Relaxed structures: SrCaInN

Films of SrCaInN were cut with (001) or (110) faces. Each has the bulk's composition, and bare surfaces. Indices refer to the conventional cell of the ordered crystal (Cmcm). The in-plane lattice was held at the bulk's, and all atoms relaxed.

SrCaInN (Cmcm), relaxed in r2SCAN+SOC:
{"group": "Cmcm", "cell": {"a": 3.649, "b": 21.524, "c": 4.965}, "sites": [["Ca", "4c", 0, 0.2767, 0.75], ["In", "4c", 0, 0.4651, 0.75], ["N", "4c", 0, 0.2968, 0.25], ["Sr", "4c", 0, 0.1215, 0.75]]}

The (001) surface of SrCaInN (Cmcm), 14.8 Å film, relaxed in r2SCAN:
24
Lattice="3.6495 -0.0001 0 -1.8246 10.7737 0 0 0 25.3725" pbc="T T F"
Sr 0 2.684 6.321
In 0 10.005 6.358
N 1.825 4.372 6.623
Ca 0 5.894 6.573
In 1.825 0.77 8.873
N 0 6.366 8.945
Ca 1.825 4.744 8.999
Sr 1.825 8.114 8.963
Ca 0 5.948 11.445
In 0 10.034 11.406
Sr 0 2.595 11.495
N 1.825 4.358 11.469
Ca 1.825 4.826 13.928
N 0 6.415 13.904
Sr 1.825 8.178 13.877
In 1.825 0.739 13.967
Sr 0 2.659 16.41
N 1.825 4.408 16.427
Ca 0 6.029 16.374
In 0 10.004 16.5
N 0 6.401 18.749
Ca 1.825 4.88 18.799
In 1.825 0.769 19.015
Sr 1.825 8.09 19.052

The (001) surface of SrCaInN (Cmcm), 14.8 Å film, relaxed in PBEsol:
24
Lattice="3.6006 -0.0001 0 -1.8002 10.5977 0 0 0 25.3725" pbc="T T F"
Sr 0 2.624 6.346
In 0 9.826 6.391
Ca 0 5.818 6.605
N 1.8 4.296 6.653
In 1.8 0.785 8.891
Ca 1.8 4.637 9.017
N 0 6.262 8.959
Sr 1.8 7.994 8.98
Ca 0 5.873 11.45
In 0 9.866 11.406
Sr 0 2.538 11.506
N 1.8 4.284 11.476
Ca 1.8 4.725 13.923
N 0 6.313 13.897
Sr 1.8 8.06 13.867
In 1.8 0.731 13.966
Sr 0 2.604 16.392
N 1.8 4.336 16.413
Ca 0 5.961 16.356
In 0 9.813 16.482
N 0 6.302 18.719
Ca 1.8 4.78 18.768
In 1.8 0.772 18.981
Sr 1.8 7.974 19.026

The (001) surface of SrCaInN (Cmcm), 14.8 Å film, relaxed in r2SCAN+SOC:
24
Lattice="3.6491 -0.0001 0 -1.8244 10.7627 0 0 0 25.3725" pbc="T T F"
Sr 0 2.678 6.321
In 0 9.991 6.357
N 1.825 4.367 6.623
Ca 0 5.889 6.573
In 1.825 0.772 8.875
N 0 6.361 8.945
Ca 1.825 4.739 8.999
Sr 1.825 8.11 8.962
Ca 0 5.943 11.445
In 0 10.025 11.405
Sr 0 2.591 11.494
N 1.825 4.354 11.469
Ca 1.825 4.82 13.928
N 0 6.409 13.903
Sr 1.825 8.172 13.878
In 1.825 0.737 13.967
Sr 0 2.653 16.411
N 1.825 4.401 16.427
Ca 0 6.024 16.374
In 0 9.991 16.498
N 0 6.396 18.749
Ca 1.825 4.874 18.8
In 1.825 0.772 19.015
Sr 1.825 8.085 19.051

The (110) surface of SrCaInN (Cmcm), 10.6 Å film, relaxed in r2SCAN:
24
Lattice="4.9658 0 0 0 10.9271 0 0 0 22.7598" pbc="T T F"
Sr 1.241 2.233 6.682
Ca 1.241 5.89 6.881
N 3.724 6.077 7.135
In 3.724 0.5 8.244
N 1.241 3.884 8.345
Ca 3.724 4.275 8.487
In 1.241 9.799 8.502
Sr 3.724 7.598 8.945
Sr 1.241 2.054 10.175
Ca 1.241 5.254 10.495
N 3.724 5.594 10.613
In 3.724 10.842 11.179
In 1.241 9.187 11.581
N 1.241 3.508 12.147
Ca 3.724 3.848 12.265
Sr 3.724 7.048 12.585
Sr 1.241 1.504 13.815
Ca 1.241 4.827 14.273
In 3.724 10.23 14.258
N 3.724 5.218 14.415
In 1.241 8.602 14.515
N 1.241 3.025 15.625
Ca 3.724 3.211 15.879
Sr 3.724 6.869 16.078

The (110) surface of SrCaInN (Cmcm), 10.6 Å film, relaxed in PBEsol:
24
Lattice="4.9417 0 0 0 10.7495 0 0 0 22.7598" pbc="T T F"
Sr 1.235 2.22 6.704
Ca 1.235 5.854 6.956
N 3.706 6.032 7.212
In 3.706 0.52 8.266
N 1.235 3.847 8.362
Ca 3.706 4.213 8.517
In 1.235 9.66 8.494
Sr 3.706 7.516 9.025
Sr 1.235 2.018 10.162
Ca 1.235 5.202 10.513
N 3.706 5.506 10.634
In 3.706 10.672 11.205
In 1.235 9.032 11.555
N 1.235 3.448 12.125
Ca 3.706 3.752 12.247
Sr 3.706 6.936 12.598
Sr 1.235 1.438 13.735
Ca 1.235 4.741 14.243
In 3.706 10.043 14.266
N 3.706 5.107 14.398
In 1.235 8.434 14.494
N 1.235 2.922 15.548
Ca 3.706 3.1 15.804
Sr 3.706 6.734 16.056

The (110) surface of SrCaInN (Cmcm), 10.6 Å film, relaxed in r2SCAN+SOC:
24
Lattice="4.9652 0 0 0 10.9162 0 0 0 22.7598" pbc="T T F"
Sr 1.241 2.225 6.684
Ca 1.241 5.882 6.88
N 3.724 6.07 7.133
In 3.724 0.496 8.248
N 1.241 3.877 8.345
Ca 3.724 4.268 8.487
In 1.241 9.79 8.496
Sr 3.724 7.591 8.944
Sr 1.241 2.048 10.177
Ca 1.241 5.249 10.494
N 3.724 5.588 10.612
In 3.724 10.828 11.186
In 1.241 9.181 11.574
N 1.241 3.505 12.148
Ca 3.724 3.844 12.266
Sr 3.724 7.045 12.582
Sr 1.241 1.502 13.816
Ca 1.241 4.825 14.273
In 3.724 10.219 14.264
N 3.724 5.216 14.415
In 1.241 8.597 14.512
N 1.241 3.023 15.627
Ca 3.724 3.211 15.88
Sr 3.724 6.868 16.076
